Relaxed structures: P63/mmc BaNiO3(10-10) on P-3m1 SrMg2Sb2(10-11)

3 cells of BaNiO3(10-10) on 2 of SrMg2Sb2(10-11), with [0001] along [1-210]; the film is strained by +4.8% and −1.1% in the plane and −1.3% along its normal. The learned potential PET-MAD placed the film on the substrate, for up to three pairs of terminations. DFT then relaxed up to 6 Å on each side of the interface, with the rest of the substrate held and the rest of the film rigid, and the same atoms of each slab alone.

The interface (30 Ba, 28 Mg, 30 Ni, 90 O, 28 Sb and 14 Sr atoms), relaxed in r2SCAN+rVV10:
220
Lattice="4.7136 0 0 0 17.6502 0 0 0 61.44" pbc="T T F"
Mg 0 2.51 6.934
Mg 2.356 11.335 6.934
Sb 2.357 3.942 7.293
Sb 0 12.767 7.293
Sr 0 6.354 7.652
Sr 2.357 15.179 7.652
Sb 2.356 8.712 7.81
Sb 0 17.537 7.81
Mg 2.357 1.259 8.696
Mg 0.001 10.084 8.696
Mg 2.359 4.345 10.145
Mg 0.002 13.17 10.145
Sb 0 5.801 10.938
Sb 2.357 14.626 10.938
Sr 2.356 8.229 11.203
Sr 0 17.054 11.203
Sb 2.357 1.799 11.492
Sb 0 10.624 11.492
Mg 0 3.223 12.284
Mg 2.357 12.048 12.284
Mg 0 6.258 13.77
Mg 2.357 15.084 13.77
Sb 2.357 7.683 14.562
Sb 0 16.508 14.562
Sr 2.357 1.272 14.837
Sr 0 10.098 14.837
Sb 0 3.687 15.111
Sb 2.357 12.512 15.111
Mg 2.357 5.111 15.903
Mg 0 13.937 15.903
Mg 2.357 8.147 17.389
Mg 0 16.972 17.389
Sb 2.357 0.746 18.181
Sb 0 9.571 18.181
Sr 0 3.161 18.456
Sr 2.357 11.986 18.456
Sb 2.357 5.575 18.731
Sb 0 14.4 18.731
Mg 0 7 19.522
Mg 2.357 15.825 19.522
Mg 2.357 1.21 21.008
Mg 0 10.035 21.008
Sb 0 2.634 21.8
Sb 2.357 11.459 21.8
Sr 2.357 5.049 22.075
Sr 0 13.874 22.075
Sb 0 7.463 22.35
Sb 2.357 16.289 22.35
Mg 0 0.063 23.142
Mg 2.357 8.888 23.142
Mg 0 3.098 24.627
Mg 2.357 11.923 24.627
Sb 2.357 4.522 25.419
Sb 0 13.347 25.419
Sr 0.012 6.895 25.64
Sb 2.369 9.34 25.856
Sr 2.329 15.77 25.937
Sb 4.674 0.544 26.043
Mg 0.012 10.752 26.679
Mg 2.309 1.953 26.919
Mg 2.392 5.079 28.182
Mg 4.624 13.553 28.307
Sr 2.332 8.775 28.926
Sb 0.01 6.542 29.097
Sb 2.263 14.507 29.444
Sb 4.69 10.919 29.57
Sb 1.942 2.807 29.667
Sr 1.926 17.42 30.944
Mg 2.286 11.64 31.313
Mg 1.57 5.463 31.373
O 4.331 17.402 32.232
O 4.443 5.568 32.349
O 4.149 11.539 32.344
Ba 4.431 14.434 32.318
Ba 4.269 2.705 32.425
Ba 4.374 8.546 32.401
O 2.024 6.893 32.85
O 1.878 10.265 32.931
O 2.02 4.346 33.02
O 1.868 12.783 32.981
O 1.971 1.021 33.086
O 1.964 16.115 33.055
Ni 0.847 5.63 33.838
Ni 3.216 5.632 33.784
Ni 0.668 11.515 33.78
Ni 3.031 11.514 33.828
Ni 0.789 17.387 33.794
Ni 3.149 17.383 33.789
O 4.322 0.991 34.518
O 4.381 6.924 34.524
O 4.21 10.231 34.525
O 4.211 12.788 34.542
O 4.325 16.115 34.485
O 4.378 4.347 34.598
O 2.053 5.696 35.222
O 1.815 11.49 35.24
O 1.969 17.372 35.257
Ba 1.951 2.693 35.445
Ba 1.971 8.58 35.435
Ba 1.972 14.444 35.423
Ba 4.306 5.638 37.009
Ba 4.32 11.515 37.004
Ba 4.314 17.387 37
O 4.315 2.687 37.15
O 4.315 8.57 37.15
O 4.315 14.454 37.15
O 1.957 1.432 37.883
O 1.959 3.943 37.878
O 1.957 7.316 37.883
O 1.959 9.826 37.878
O 1.957 13.199 37.883
O 1.959 15.71 37.878
Ni 0.779 2.688 38.599
Ni 3.136 2.688 38.599
Ni 0.779 8.572 38.599
Ni 3.136 8.572 38.599
Ni 0.779 14.455 38.599
Ni 3.136 14.455 38.599
O 4.314 1.435 39.319
O 4.315 3.944 39.316
O 4.314 7.318 39.319
O 4.315 9.827 39.316
O 4.314 13.201 39.319
O 4.315 15.711 39.316
O 1.958 2.691 40.048
O 1.958 8.574 40.048
O 1.958 14.457 40.048
Ba 1.958 5.63 40.2
Ba 1.958 11.513 40.2
Ba 1.958 17.396 40.2
Ba 4.314 2.688 41.799
Ba 4.314 8.572 41.799
Ba 4.314 14.455 41.799
O 4.315 5.629 41.951
O 4.315 11.512 41.951
O 4.315 17.396 41.951
O 1.959 1.001 42.679
O 1.957 4.374 42.684
O 1.959 6.885 42.679
O 1.957 10.257 42.684
O 1.959 12.768 42.679
O 1.957 16.141 42.684
Ni 0.779 5.63 43.4
Ni 3.136 5.63 43.4
Ni 0.779 11.514 43.4
Ni 3.136 11.514 43.4
Ni 0.779 17.397 43.4
Ni 3.136 17.397 43.4
O 4.315 1.002 44.118
O 4.314 4.376 44.12
O 4.315 6.886 44.118
O 4.314 10.26 44.12
O 4.315 12.769 44.118
O 4.314 16.143 44.12
O 1.958 5.632 44.849
O 1.958 11.516 44.849
O 1.958 17.399 44.849
Ba 1.958 2.688 45.001
Ba 1.958 8.571 45.001
Ba 1.958 14.455 45.001
Ba 4.314 5.63 46.601
Ba 4.314 11.513 46.601
Ba 4.314 17.397 46.601
O 4.315 2.687 46.752
O 4.315 8.57 46.752
O 4.315 14.454 46.752
O 1.957 1.432 47.485
O 1.959 3.943 47.48
O 1.957 7.316 47.485
O 1.959 9.826 47.48
O 1.957 13.199 47.485
O 1.959 15.71 47.48
Ni 0.779 2.688 48.202
Ni 3.136 2.688 48.201
Ni 0.779 8.572 48.202
Ni 3.136 8.572 48.201
Ni 0.779 14.455 48.202
Ni 3.136 14.455 48.201
O 4.314 1.435 48.922
O 4.315 3.944 48.919
O 4.314 7.318 48.922
O 4.315 9.827 48.919
O 4.314 13.201 48.922
O 4.315 15.711 48.919
O 1.958 2.691 49.65
O 1.958 8.574 49.65
O 1.958 14.457 49.65
Ba 1.958 5.63 49.803
Ba 1.958 11.513 49.803
Ba 1.958 17.396 49.803
Ba 4.31 2.687 51.369
Ba 4.31 8.571 51.369
Ba 4.31 14.454 51.369
O 4.318 5.633 51.582
O 4.318 11.516 51.582
O 4.318 17.399 51.582
O 1.962 1.025 52.339
O 1.961 4.355 52.341
O 1.962 6.909 52.339
O 1.961 10.239 52.341
O 1.962 12.792 52.339
O 1.961 16.122 52.341
Ni 0.775 5.633 53.065
Ni 3.145 5.633 53.066
Ni 0.775 11.516 53.065
Ni 3.145 11.516 53.066
Ni 0.775 17.4 53.065
Ni 3.145 17.4 53.066
O 4.318 1.04 53.741
O 4.317 4.341 53.74
O 4.318 6.924 53.741
O 4.317 10.224 53.74
O 4.318 12.807 53.741
O 4.317 16.108 53.74
Ba 1.953 2.693 54.409
Ba 1.953 8.576 54.409
Ba 1.953 14.459 54.409
O 1.959 5.631 54.477
O 1.959 11.515 54.477
O 1.959 17.398 54.477

The strained slab of P63/mmc BaNiO3(10-10) alone (30 Ba, 30 Ni and 90 O atoms), relaxed in r2SCAN+rVV10:
150
Lattice="4.7136 0 0 0 17.6502 0 0 0 35.84" pbc="T T F"
Ba 4.271 2.691 6.944
O 4.293 5.631 6.864
Ba 4.287 8.575 6.944
O 4.289 11.514 6.864
Ba 4.295 14.458 6.944
O 4.284 17.397 6.864
O 1.928 1.036 7.589
O 1.938 4.342 7.59
O 1.937 6.92 7.589
O 1.933 10.225 7.59
O 1.933 12.803 7.589
O 1.927 16.109 7.59
Ni 0.766 5.631 8.27
Ni 3.109 5.632 8.271
Ni 0.761 11.515 8.27
Ni 3.104 11.515 8.27
Ni 0.756 17.398 8.27
Ni 3.099 17.398 8.27
O 4.284 1.018 8.997
O 4.294 4.362 8.998
O 4.294 6.902 8.997
O 4.29 10.245 8.998
O 4.289 12.785 8.997
O 4.284 16.128 8.998
O 1.937 5.632 9.747
O 1.933 11.515 9.747
O 1.927 17.398 9.747
Ba 1.921 2.688 9.961
Ba 1.928 8.572 9.96
Ba 1.934 14.454 9.961
Ba 4.284 5.631 11.488
Ba 4.29 11.514 11.488
Ba 4.281 17.397 11.488
O 4.294 2.688 11.678
O 4.294 8.571 11.678
O 4.294 14.455 11.678
O 1.937 1.433 12.411
O 1.938 3.944 12.406
O 1.937 7.317 12.411
O 1.938 9.827 12.406
O 1.937 13.2 12.411
O 1.938 15.711 12.406
Ni 0.759 2.689 13.127
Ni 3.116 2.689 13.127
Ni 0.759 8.573 13.127
Ni 3.116 8.573 13.127
Ni 0.759 14.456 13.127
Ni 3.116 14.456 13.127
O 4.293 1.435 13.847
O 4.295 3.945 13.844
O 4.293 7.319 13.847
O 4.295 9.828 13.844
O 4.293 13.202 13.847
O 4.295 15.712 13.844
O 1.938 2.691 14.576
O 1.938 8.575 14.576
O 1.938 14.458 14.576
Ba 1.937 5.63 14.728
Ba 1.937 11.514 14.728
Ba 1.937 17.397 14.728
Ba 4.294 2.689 16.327
Ba 4.294 8.572 16.327
Ba 4.294 14.456 16.327
O 4.294 5.63 16.479
O 4.294 11.513 16.479
O 4.294 17.396 16.479
O 1.938 1.002 17.207
O 1.937 4.375 17.212
O 1.938 6.886 17.207
O 1.937 10.258 17.212
O 1.938 12.769 17.207
O 1.937 16.142 17.212
Ni 0.759 5.631 17.928
Ni 3.116 5.631 17.928
Ni 0.759 11.514 17.928
Ni 3.116 11.514 17.928
Ni 0.759 17.398 17.928
Ni 3.116 17.398 17.928
O 4.295 1.003 18.646
O 4.293 4.377 18.648
O 4.295 6.887 18.646
O 4.293 10.261 18.648
O 4.295 12.77 18.646
O 4.293 16.144 18.648
O 1.938 5.633 19.377
O 1.938 11.517 19.377
O 1.938 17.4 19.377
Ba 1.937 2.689 19.529
Ba 1.937 8.572 19.529
Ba 1.937 14.456 19.529
Ba 4.294 5.631 21.128
Ba 4.294 11.514 21.128
Ba 4.294 17.398 21.128
O 4.294 2.688 21.28
O 4.294 8.571 21.28
O 4.294 14.455 21.28
O 1.937 1.433 22.013
O 1.938 3.944 22.008
O 1.937 7.317 22.013
O 1.938 9.827 22.008
O 1.937 13.2 22.013
O 1.938 15.711 22.008
Ni 0.759 2.689 22.729
Ni 3.116 2.689 22.729
Ni 0.759 8.573 22.729
Ni 3.116 8.573 22.729
Ni 0.759 14.456 22.729
Ni 3.116 14.456 22.729
O 4.293 1.435 23.45
O 4.295 3.945 23.447
O 4.293 7.319 23.45
O 4.295 9.828 23.447
O 4.293 13.202 23.45
O 4.295 15.712 23.447
O 1.938 2.691 24.178
O 1.938 8.575 24.178
O 1.938 14.458 24.178
Ba 1.937 5.63 24.33
Ba 1.937 11.514 24.33
Ba 1.937 17.397 24.33
Ba 4.289 2.688 25.897
Ba 4.289 8.572 25.897
Ba 4.289 14.455 25.897
O 4.298 5.634 26.11
O 4.298 11.517 26.11
O 4.298 17.4 26.11
O 1.942 1.026 26.867
O 1.941 4.356 26.869
O 1.942 6.909 26.867
O 1.941 10.24 26.869
O 1.942 12.793 26.867
O 1.941 16.123 26.869
Ni 0.754 5.634 27.593
Ni 3.125 5.634 27.594
Ni 0.754 11.517 27.593
Ni 3.125 11.517 27.594
Ni 0.754 17.401 27.593
Ni 3.125 17.401 27.594
O 4.298 1.041 28.268
O 4.297 4.342 28.268
O 4.298 6.925 28.268
O 4.297 10.225 28.268
O 4.298 12.808 28.268
O 4.297 16.109 28.268
Ba 1.933 2.693 28.937
Ba 1.933 8.577 28.937
Ba 1.933 14.46 28.937
O 1.938 5.632 29.005
O 1.938 11.516 29.005
O 1.938 17.399 29.005
